Relaxed structures: LaAgSb

In LaAgSb, one Sb atom in 12 was replaced by Si, Ge or Bi. All runs used one cell of 36 atoms, in which the atoms and the lattice relaxed.

LaAgSb (P63/mmc), relaxed in r2SCAN (our DFT code):
{"group": "P6_3/mmc", "cell": {"a": 4.717, "c": 17.041}, "sites": [["Ag", "4f", "1/3", "2/3", 0.1612], ["La", "2a", 0, 0, 0], ["La", "2b", 0, 0, 0.25], ["Sb", "4f", "1/3", "2/3", 0.6123]]}

LaAgSb (P63/mmc), relaxed in GAM (VASP) (doubtful: it relaxed to a cell whose proportions differ from the given one's by over 8%):
{"group": "P6_3/mmc", "cell": {"a": 4.907, "c": 16.063}, "sites": [["Ag", "4f", "1/3", "2/3", 0.6434], ["La", "2a", 0, 0, 0], ["La", "2b", 0, 0, 0.25], ["Sb", "4f", "1/3", "2/3", 0.1175]]}

LaAgSb (P63/mmc), relaxed in r2SCAN+rVV10+SOC (our DFT code):
{"group": "P6_3/mmc", "cell": {"a": 4.695, "c": 16.883}, "sites": [["Ag", "4f", "1/3", "2/3", 0.6604], ["La", "2a", 0, 0, 0], ["La", "2b", 0, 0, 0.25], ["Sb", "4f", "1/3", "2/3", 0.1125]]}

Si substituting for Sb in LaAgSb (P63/mmc), 1 in 12, relaxed in r2SCAN (our DFT code):
{"group": "P31m", "cell": {"a": 8.125, "c": 17.038}, "sites": [["Ag", "1a", 0, 0, 0.1616], ["Ag", "1a", 0, 0, 0.342], ["Ag", "2b", "1/3", "2/3", 0.1616], ["Ag", "2b", "1/3", "2/3", 0.341], ["Ag", "3c", 0, 0.3088, 0.6514], ["Ag", "3c", 0, 0.3297, 0.8394], ["La", "3c", 0, 0.6613, 0.7475], ["La", "3c", 0, 0.6664, 0], ["La", "3c", 0, 0.6672, 0.2518], ["La", "3c", 0, 0.6803, 0.5042], ["Sb", "1a", 0, 0, 0.8875], ["Sb", "2b", "1/3", "2/3", 0.6162], ["Sb", "2b", "1/3", "2/3", 0.8857], ["Sb", "3c", 0, 0.3334, 0.1126], ["Sb", "3c", 0, 0.3362, 0.3895], ["Si", "1a", 0, 0, 0.6107]]}

Si substituting for Sb in LaAgSb (P63/mmc), 1 in 12, relaxed in PBEsol (our DFT code):
{"group": "P31m", "cell": {"a": 8.042, "c": 16.538}, "sites": [["Ag", "1a", 0, 0, 0.1581], ["Ag", "1a", 0, 0, 0.3451], ["Ag", "2b", "1/3", "2/3", 0.1579], ["Ag", "2b", "1/3", "2/3", 0.3442], ["Ag", "3c", 0, 0.312, 0.6496], ["Ag", "3c", 0, 0.3311, 0.8426], ["La", "3c", 0, 0.6628, 0.7476], ["La", "3c", 0, 0.6665, 0.9998], ["La", "3c", 0, 0.6672, 0.2515], ["La", "3c", 0, 0.6793, 0.504], ["Sb", "1a", 0, 0, 0.8862], ["Sb", "2b", "1/3", "2/3", 0.6163], ["Sb", "2b", "1/3", "2/3", 0.8851], ["Sb", "3c", 0, 0.3334, 0.1137], ["Sb", "3c", 0, 0.3364, 0.3884], ["Si", "1a", 0, 0, 0.6119]]}

Si substituting for Sb in LaAgSb (P63/mmc), 1 in 12, relaxed in GAM (VASP) (doubtful: it relaxed to a cell whose proportions differ from the given one's by over 8%):
{"group": "P31m", "cell": {"a": 8.446, "c": 16.069}, "sites": [["Ag", "1a", 0, 0, 0.1437], ["Ag", "1a", 0, 0, 0.3582], ["Ag", "2b", "1/3", "2/3", 0.1446], ["Ag", "2b", "1/3", "2/3", 0.3579], ["Ag", "3c", 0, 0.3114, 0.6364], ["Ag", "3c", 0, 0.3335, 0.8593], ["La", "3c", 0, 0.6659, 0.7472], ["La", "3c", 0, 0.6673, 0.9998], ["La", "3c", 0, 0.6679, 0.2513], ["La", "3c", 0, 0.6812, 0.5037], ["Sb", "1a", 0, 0, 0.8796], ["Sb", "2b", "1/3", "2/3", 0.6175], ["Sb", "2b", "1/3", "2/3", 0.8815], ["Sb", "3c", 0, 0.3337, 0.1174], ["Sb", "3c", 0, 0.3373, 0.3847], ["Si", "1a", 0, 0, 0.6162]]}

Si substituting for Sb in LaAgSb (P63/mmc), 1 in 12, relaxed in r2SCAN+rVV10+SOC (our DFT code):
{"group": "P31m", "cell": {"a": 8.086, "c": 16.894}, "sites": [["Ag", "1a", 0, 0, 0.1608], ["Ag", "1a", 0, 0, 0.3426], ["Ag", "2b", "1/3", "2/3", 0.1608], ["Ag", "2b", "1/3", "2/3", 0.3417], ["Ag", "3c", 0, 0.3102, 0.6517], ["Ag", "3c", 0, 0.3302, 0.8394], ["La", "3c", 0, 0.662, 0.7478], ["La", "3c", 0, 0.6665, 0.9999], ["La", "3c", 0, 0.6671, 0.2516], ["La", "3c", 0, 0.6799, 0.5042], ["Sb", "1a", 0, 0, 0.8874], ["Sb", "2b", "1/3", "2/3", 0.6157], ["Sb", "2b", "1/3", "2/3", 0.886], ["Sb", "3c", 0, 0.3334, 0.1129], ["Sb", "3c", 0, 0.3363, 0.3892], ["Si", "1a", 0, 0, 0.6107]]}

Ge substituting for Sb in LaAgSb (P63/mmc), 1 in 12, relaxed in r2SCAN (our DFT code):
{"group": "P31m", "cell": {"a": 8.136, "c": 17.025}, "sites": [["Ag", "1a", 0, 0, 0.1616], ["Ag", "1a", 0, 0, 0.3416], ["Ag", "2b", "1/3", "2/3", 0.1614], ["Ag", "2b", "1/3", "2/3", 0.3409], ["Ag", "3c", 0, 0.3157, 0.6533], ["Ag", "3c", 0, 0.3311, 0.8392], ["Ge", "1a", 0, 0, 0.6087], ["La", "3c", 0, 0.6634, 0.7476], ["La", "3c", 0, 0.6665, 0], ["La", "3c", 0, 0.667, 0.2517], ["La", "3c", 0, 0.679, 0.5041], ["Sb", "1a", 0, 0, 0.887], ["Sb", "2b", "1/3", "2/3", 0.6155], ["Sb", "2b", "1/3", "2/3", 0.8861], ["Sb", "3c", 0, 0.3334, 0.1126], ["Sb", "3c", 0, 0.3359, 0.3892]]}

Ge substituting for Sb in LaAgSb (P63/mmc), 1 in 12, relaxed in PBEsol (our DFT code):
{"group": "P31m", "cell": {"a": 8.053, "c": 16.519}, "sites": [["Ag", "1a", 0, 0, 0.158], ["Ag", "1a", 0, 0, 0.3449], ["Ag", "2b", "1/3", "2/3", 0.1578], ["Ag", "2b", "1/3", "2/3", 0.3441], ["Ag", "3c", 0, 0.3181, 0.6514], ["Ag", "3c", 0, 0.332, 0.8423], ["Ge", "1a", 0, 0, 0.6094], ["La", "3c", 0, 0.6645, 0.7478], ["La", "3c", 0, 0.6666, 0.9998], ["La", "3c", 0, 0.6671, 0.2514], ["La", "3c", 0, 0.6778, 0.5038], ["Sb", "1a", 0, 0, 0.8861], ["Sb", "2b", "1/3", "2/3", 0.6156], ["Sb", "2b", "1/3", "2/3", 0.8855], ["Sb", "3c", 0, 0.3334, 0.1138], ["Sb", "3c", 0, 0.336, 0.3881]]}

Ge substituting for Sb in LaAgSb (P63/mmc), 1 in 12, relaxed in GAM (VASP) (doubtful: it relaxed to a cell whose proportions differ from the given one's by over 8%):
{"group": "P31m", "cell": {"a": 8.482, "c": 16.016}, "sites": [["Ag", "1a", 0, 0, 0.1407], ["Ag", "1a", 0, 0, 0.363], ["Ag", "2b", "1/3", "2/3", 0.1452], ["Ag", "2b", "1/3", "2/3", 0.3567], ["Ag", "3c", 0, 0.3239, 0.6382], ["Ag", "3c", 0, 0.3343, 0.8583], ["Ge", "1a", 0, 0, 0.614], ["La", "3c", 0, 0.6673, 0.9998], ["La", "3c", 0, 0.6674, 0.7478], ["La", "3c", 0, 0.6691, 0.2511], ["La", "3c", 0, 0.6762, 0.5028], ["Sb", "1a", 0, 0, 0.8798], ["Sb", "2b", "1/3", "2/3", 0.6173], ["Sb", "2b", "1/3", "2/3", 0.8821], ["Sb", "3c", 0, 0.3344, 0.1174], ["Sb", "3c", 0, 0.3372, 0.3844]]}

Ge substituting for Sb in LaAgSb (P63/mmc), 1 in 12, relaxed in r2SCAN+rVV10+SOC (our DFT code):
{"group": "P31m", "cell": {"a": 8.096, "c": 16.88}, "sites": [["Ag", "1a", 0, 0, 0.1609], ["Ag", "1a", 0, 0, 0.3423], ["Ag", "2b", "1/3", "2/3", 0.1607], ["Ag", "2b", "1/3", "2/3", 0.3417], ["Ag", "3c", 0, 0.3167, 0.6534], ["Ag", "3c", 0, 0.3315, 0.8393], ["Ge", "1a", 0, 0, 0.6086], ["La", "3c", 0, 0.6639, 0.7478], ["La", "3c", 0, 0.6666, 0.9998], ["La", "3c", 0, 0.6669, 0.2516], ["La", "3c", 0, 0.6786, 0.5041], ["Sb", "1a", 0, 0, 0.887], ["Sb", "2b", "1/3", "2/3", 0.6151], ["Sb", "2b", "1/3", "2/3", 0.8863], ["Sb", "3c", 0, 0.3333, 0.1129], ["Sb", "3c", 0, 0.336, 0.389]]}

Bi substituting for Sb in LaAgSb (P63/mmc), 1 in 12, relaxed in r2SCAN (our DFT code):
{"group": "P31m", "cell": {"a": 8.183, "c": 17.058}, "sites": [["Ag", "1a", 0, 0, 0.1609], ["Ag", "1a", 0, 0, 0.338], ["Ag", "2b", "1/3", "2/3", 0.1613], ["Ag", "2b", "1/3", "2/3", 0.3381], ["Ag", "3c", 0, 0.3361, 0.8394], ["Ag", "3c", 0, 0.341, 0.663], ["Bi", "1a", 0, 0, 0.6115], ["La", "3c", 0, 0.6633, 0.499], ["La", "3c", 0, 0.667, 0.2496], ["La", "3c", 0, 0.6673, 0.0002], ["La", "3c", 0, 0.6698, 0.7507], ["Sb", "1a", 0, 0, 0.8868], ["Sb", "2b", "1/3", "2/3", 0.6115], ["Sb", "2b", "1/3", "2/3", 0.8888], ["Sb", "3c", 0, 0.333, 0.3871], ["Sb", "3c", 0, 0.3338, 0.1122]]}

Bi substituting for Sb in LaAgSb (P63/mmc), 1 in 12, relaxed in PBEsol (our DFT code):
{"group": "P31m", "cell": {"a": 8.101, "c": 16.544}, "sites": [["Ag", "1a", 0, 0, 0.1581], ["Ag", "1a", 0, 0, 0.3409], ["Ag", "2b", "1/3", "2/3", 0.1582], ["Ag", "2b", "1/3", "2/3", 0.3412], ["Ag", "3c", 0, 0.3348, 0.8423], ["Ag", "3c", 0, 0.3398, 0.6602], ["Bi", "1a", 0, 0, 0.6111], ["La", "3c", 0, 0.6626, 0.4988], ["La", "3c", 0, 0.6667, 0.2496], ["La", "3c", 0, 0.6669, 0.0003], ["La", "3c", 0, 0.6686, 0.7507], ["Sb", "1a", 0, 0, 0.8867], ["Sb", "2b", "1/3", "2/3", 0.6127], ["Sb", "2b", "1/3", "2/3", 0.8878], ["Sb", "3c", 0, 0.3326, 0.3861], ["Sb", "3c", 0, 0.3335, 0.1132]]}

Bi substituting for Sb in LaAgSb (P63/mmc), 1 in 12, relaxed in GAM (VASP) (doubtful: it relaxed to a cell whose proportions differ from the given one's by over 8%):
{"group": "P31m", "cell": {"a": 8.53, "c": 16.064}, "sites": [["Ag", "1a", 0, 0, 0.1421], ["Ag", "1a", 0, 0, 0.3584], ["Ag", "2b", "1/3", "2/3", 0.144], ["Ag", "2b", "1/3", "2/3", 0.3545], ["Ag", "3c", 0, 0.3335, 0.8564], ["Ag", "3c", 0, 0.3399, 0.6464], ["Bi", "1a", 0, 0, 0.6136], ["La", "3c", 0, 0.6607, 0.4986], ["La", "3c", 0, 0.6663, 0.0002], ["La", "3c", 0, 0.6671, 0.2496], ["La", "3c", 0, 0.6672, 0.7511], ["Sb", "1a", 0, 0, 0.8833], ["Sb", "2b", "1/3", "2/3", 0.6174], ["Sb", "2b", "1/3", "2/3", 0.8831], ["Sb", "3c", 0, 0.3323, 0.3818], ["Sb", "3c", 0, 0.3335, 0.1173]]}

Bi substituting for Sb in LaAgSb (P63/mmc), 1 in 12, relaxed in r2SCAN+rVV10+SOC (our DFT code):
{"group": "P31m", "cell": {"a": 8.147, "c": 16.891}, "sites": [["Ag", "1a", 0, 0, 0.1601], ["Ag", "1a", 0, 0, 0.3389], ["Ag", "2b", "1/3", "2/3", 0.1603], ["Ag", "2b", "1/3", "2/3", 0.339], ["Ag", "3c", 0, 0.3359, 0.8401], ["Ag", "3c", 0, 0.3408, 0.6624], ["Bi", "1a", 0, 0, 0.611], ["La", "3c", 0, 0.6633, 0.4989], ["La", "3c", 0, 0.6669, 0.2496], ["La", "3c", 0, 0.6673, 0.0003], ["La", "3c", 0, 0.6696, 0.7507], ["Sb", "1a", 0, 0, 0.8868], ["Sb", "2b", "1/3", "2/3", 0.6117], ["Sb", "2b", "1/3", "2/3", 0.8887], ["Sb", "3c", 0, 0.333, 0.3868], ["Sb", "3c", 0, 0.3338, 0.1126]]}
